Relaxed structures: P63/mmc WS2(0001) on C2/m In2Si2O7(110)

9 cells of WS2(0001) on 3 of In2Si2O7(110), with [1-100] along [1-10]; the film is strained by +1.6% and −4.2% in the plane and +1.3% along its normal. The learned potential PET-MAD placed the film on the substrate, for up to three pairs of terminations. DFT then relaxed up to 6 Å on each side of the interface, with the rest of the substrate held and the rest of the film rigid, and the same atoms of each slab alone.

The interface (24 In, 84 O, 72 S, 24 Si and 36 W atoms), relaxed in r2SCAN+rVV10:
240
Lattice="-0.7343 5.3919 0 -14.1124 0 0 0 0 57.6" pbc="T T F"
O -9.827 2.636 6.634
O -5.123 2.636 6.634
O -0.419 2.636 6.634
O -11.467 0.377 6.856
O -6.763 0.377 6.856
O -2.059 0.377 6.856
In -13.142 4 7.319
In -8.437 4 7.319
In -3.733 4 7.319
Si -10.723 1.642 7.572
Si -6.019 1.642 7.572
Si -1.315 1.642 7.572
O -11.825 2.641 8.326
O -7.121 2.641 8.326
O -2.417 2.641 8.326
O -9.761 1.056 8.754
O -5.056 1.056 8.754
O -0.352 1.056 8.754
O -13.801 4.264 9.279
O -9.097 4.264 9.279
O -4.393 4.264 9.279
Si -13.943 0.081 9.935
Si -9.239 0.081 9.935
Si -4.534 0.081 9.935
In -12.347 2.989 10.391
In -7.643 2.989 10.391
In -2.938 2.989 10.391
O -11.241 4.825 10.72
O -6.537 4.825 10.72
O -1.833 4.825 10.72
O -13.046 1.05 10.895
O -8.342 1.05 10.895
O -3.638 1.05 10.895
O -10.926 2.233 11.945
O -6.222 2.233 11.945
O -1.518 2.233 11.945
O -13.514 3.912 11.951
O -8.81 3.912 11.951
O -4.106 3.912 11.951
In -11.611 0.275 12.38
In -6.907 0.275 12.38
In -2.203 0.275 12.38
Si -10.004 3.252 12.83
Si -5.3 3.252 12.83
Si -0.596 3.252 12.83
O -10.926 4.385 13.562
O -6.222 4.385 13.562
O -1.518 4.385 13.562
O -13.963 2.394 13.972
O -9.259 2.394 13.972
O -4.555 2.394 13.972
O -12.296 0.402 14.381
O -7.592 0.402 14.381
O -2.888 0.402 14.381
Si -13.218 1.535 15.114
Si -8.514 1.535 15.114
Si -3.81 1.535 15.114
In -11.611 4.512 15.564
In -6.907 4.512 15.564
In -2.203 4.512 15.564
O -9.708 0.875 15.993
O -5.004 0.875 15.993
O -0.3 0.875 15.993
O -12.296 2.554 15.999
O -7.592 2.554 15.999
O -2.888 2.554 15.999
O -12.045 0.02 17.13
O -7.341 0.02 17.13
O -2.637 0.02 17.13
O -10.192 3.732 17.124
O -5.488 3.732 17.124
O -0.784 3.732 17.124
In -10.877 1.774 17.559
In -6.173 1.774 17.559
In -1.468 1.774 17.559
Si -13.974 4.751 18.009
Si -9.27 4.751 18.009
Si -4.566 4.751 18.009
O -14.162 0.493 18.742
O -9.458 0.493 18.742
O -4.754 0.493 18.742
O -13.229 3.893 19.151
O -8.525 3.893 19.151
O -3.821 3.893 19.151
O -11.562 1.901 19.561
O -6.857 1.901 19.561
O -2.153 1.901 19.561
Si -12.484 3.034 20.293
Si -7.78 3.034 20.293
Si -3.075 3.034 20.293
In -10.143 0.619 20.744
In -5.438 0.619 20.744
In -0.734 0.619 20.744
O -13.678 2.374 21.172
O -8.974 2.374 21.172
O -4.27 2.374 21.172
O -11.562 4.053 21.178
O -6.857 4.053 21.178
O -2.153 4.053 21.178
O -14.145 5.236 22.215
O -9.441 5.242 22.219
O -4.739 5.242 22.204
O -11.243 1.468 22.398
O -6.546 1.476 22.394
O -1.846 1.482 22.387
In -10.125 3.297 22.73
In -5.42 3.299 22.724
In -0.721 3.295 22.728
Si -12.507 0.805 23.176
Si -7.81 0.821 23.18
Si -3.107 0.816 23.169
O -13.381 2.004 23.855
O -8.684 2.015 23.867
O -3.988 1.997 23.869
O -12.717 5.188 24.329
O -8.013 5.219 24.34
O -3.287 5.185 24.291
O -1.242 3.608 24.793
O -10.62 3.654 24.788
O -5.946 3.651 24.772
Si -11.745 4.636 25.514
Si -7.047 4.649 25.515
Si -2.353 4.626 25.497
In -14.032 2.266 25.813
In -9.332 2.292 25.839
In -4.669 2.296 25.83
O -10.311 0.528 26.239
O -0.883 0.497 26.219
O -5.586 0.517 26.254
O -3.285 3.677 26.441
O -12.622 3.624 26.453
O -7.929 3.662 26.472
S -3.623 0.524 29.092
S -8.655 2.29 29.087
S -5.534 2.904 29.056
S -10.539 4.69 29.12
S -7.469 5.295 29.073
S -0.588 1.149 29.188
S -11.697 1.714 29.155
S -2.448 3.522 29.168
S -13.58 4.121 29.196
W -6.945 1.704 30.633
W -5.783 4.712 30.635
W -10.006 1.1 30.698
W -3.882 2.316 30.676
W -11.893 3.509 30.737
W -8.84 4.103 30.663
W -2.727 5.316 30.721
W -13.052 0.521 30.765
W -0.83 2.923 30.782
S -8.591 2.307 32.236
S -5.576 2.916 32.216
S -7.444 5.312 32.221
S -3.697 0.517 32.252
S -0.624 1.108 32.337
S -11.64 1.715 32.314
S -2.54 3.516 32.308
S -13.544 4.117 32.346
S -10.475 4.707 32.28
S -12.999 0.508 35.404
S -9.945 1.107 35.404
S -6.89 1.706 35.404
S -3.836 2.306 35.404
S -0.781 2.905 35.404
S -11.839 3.504 35.404
S -8.785 4.103 35.404
S -5.73 4.702 35.404
S -2.676 5.301 35.404
W -3.608 0.509 36.979
W -0.553 1.108 36.979
W -11.611 1.707 36.979
W -8.556 2.306 36.979
W -5.502 2.905 36.979
W -2.448 3.504 36.979
W -13.505 4.104 36.979
W -10.451 4.703 36.979
W -7.396 5.302 36.979
S -12.999 0.509 38.555
S -9.945 1.108 38.555
S -6.89 1.707 38.555
S -3.836 2.306 38.555
S -0.781 2.905 38.555
S -11.839 3.504 38.555
S -8.785 4.104 38.555
S -5.73 4.703 38.555
S -2.676 5.302 38.555
S -3.604 0.504 41.686
S -0.55 1.103 41.686
S -11.608 1.702 41.686
S -8.553 2.301 41.686
S -5.499 2.9 41.686
S -2.444 3.499 41.686
S -13.502 4.098 41.686
S -10.448 4.697 41.686
S -7.393 5.296 41.686
W -12.996 0.504 43.261
W -9.941 1.103 43.261
W -6.887 1.702 43.261
W -3.832 2.301 43.261
W -0.778 2.9 43.261
W -11.836 3.499 43.261
W -8.781 4.098 43.261
W -5.727 4.697 43.261
W -2.672 5.297 43.261
S -3.602 0.504 44.837
S -0.548 1.103 44.837
S -11.606 1.702 44.837
S -8.551 2.301 44.837
S -5.497 2.9 44.837
S -2.442 3.499 44.837
S -13.5 4.098 44.837
S -10.445 4.697 44.837
S -7.391 5.297 44.837
S -12.954 0.481 47.886
S -9.9 1.08 47.886
S -6.845 1.679 47.886
S -3.791 2.278 47.886
S -0.736 2.877 47.886
S -11.794 3.476 47.886
S -8.74 4.075 47.886
S -5.685 4.675 47.886
S -2.631 5.274 47.886
W -3.566 0.48 49.462
W -0.511 1.08 49.462
W -11.569 1.679 49.462
W -8.514 2.278 49.462
W -5.46 2.877 49.462
W -2.406 3.476 49.462
W -13.463 4.075 49.462
W -10.409 4.674 49.462
W -7.354 5.273 49.462
S -12.958 0.48 51.038
S -9.903 1.079 51.038
S -6.849 1.679 51.038
S -3.794 2.278 51.038
S -0.74 2.877 51.038
S -11.797 3.476 51.038
S -8.743 4.075 51.038
S -5.689 4.674 51.038
S -2.634 5.273 51.038

The strained slab of P63/mmc WS2(0001) alone (72 S and 36 W atoms), relaxed in r2SCAN+rVV10:
108
Lattice="-0.7343 5.3919 0 -14.1124 0 0 0 0 35.84" pbc="T T F"
S -3.66 0.524 6.972
S -0.607 1.123 6.972
S -11.665 1.723 6.972
S -8.61 2.322 6.972
S -5.556 2.921 6.972
S -2.5 3.521 6.972
S -13.559 4.119 6.972
S -10.504 4.718 6.972
S -7.45 5.317 6.972
W -13.049 0.523 8.549
W -9.995 1.122 8.549
W -6.94 1.721 8.549
W -3.885 2.32 8.549
W -0.831 2.919 8.549
W -11.889 3.518 8.549
W -8.834 4.117 8.549
W -5.78 4.717 8.549
W -2.725 5.315 8.55
S -3.66 0.524 10.126
S -0.604 1.123 10.126
S -11.663 1.722 10.126
S -8.609 2.321 10.126
S -5.554 2.92 10.126
S -2.499 3.518 10.126
S -13.557 4.118 10.126
S -10.503 4.717 10.126
S -7.448 5.316 10.126
S -13.01 0.499 13.204
S -9.955 1.099 13.204
S -6.901 1.698 13.204
S -3.846 2.297 13.204
S -0.792 2.896 13.204
S -11.849 3.495 13.204
S -8.795 4.094 13.204
S -5.74 4.693 13.204
S -2.686 5.292 13.204
W -3.618 0.5 14.779
W -0.564 1.099 14.779
W -11.621 1.698 14.779
W -8.567 2.297 14.779
W -5.512 2.896 14.779
W -2.458 3.495 14.779
W -13.516 4.095 14.779
W -10.461 4.694 14.779
W -7.407 5.293 14.779
S -13.01 0.5 16.355
S -9.955 1.099 16.355
S -6.901 1.698 16.355
S -3.846 2.297 16.355
S -0.792 2.896 16.355
S -11.85 3.495 16.355
S -8.795 4.095 16.355
S -5.741 4.694 16.355
S -2.686 5.293 16.355
S -3.615 0.495 19.486
S -0.56 1.094 19.486
S -11.618 1.693 19.486
S -8.564 2.292 19.486
S -5.509 2.891 19.486
S -2.455 3.49 19.486
S -13.513 4.089 19.486
S -10.458 4.688 19.486
S -7.404 5.287 19.486
W -13.006 0.495 21.061
W -9.952 1.094 21.061
W -6.897 1.693 21.061
W -3.843 2.292 21.061
W -0.788 2.891 21.061
W -11.846 3.49 21.061
W -8.792 4.09 21.061
W -5.737 4.689 21.061
W -2.683 5.288 21.061
S -3.613 0.495 22.637
S -0.558 1.094 22.637
S -11.616 1.693 22.637
S -8.562 2.292 22.637
S -5.507 2.891 22.637
S -2.453 3.49 22.637
S -13.51 4.09 22.637
S -10.456 4.689 22.637
S -7.401 5.288 22.637
S -12.965 0.472 25.686
S -9.91 1.071 25.686
S -6.856 1.67 25.686
S -3.801 2.269 25.686
S -0.747 2.868 25.686
S -11.805 3.467 25.686
S -8.75 4.066 25.686
S -5.696 4.666 25.686
S -2.641 5.265 25.686
W -3.576 0.472 27.262
W -0.521 1.071 27.262
W -11.579 1.67 27.262
W -8.525 2.269 27.262
W -5.47 2.868 27.262
W -2.416 3.467 27.262
W -13.474 4.066 27.262
W -10.419 4.665 27.262
W -7.365 5.264 27.262
S -12.968 0.471 28.838
S -9.914 1.071 28.838
S -6.859 1.67 28.838
S -3.804 2.269 28.838
S -0.75 2.868 28.838
S -11.808 3.467 28.838
S -8.753 4.066 28.838
S -5.699 4.665 28.838
S -2.644 5.264 28.838
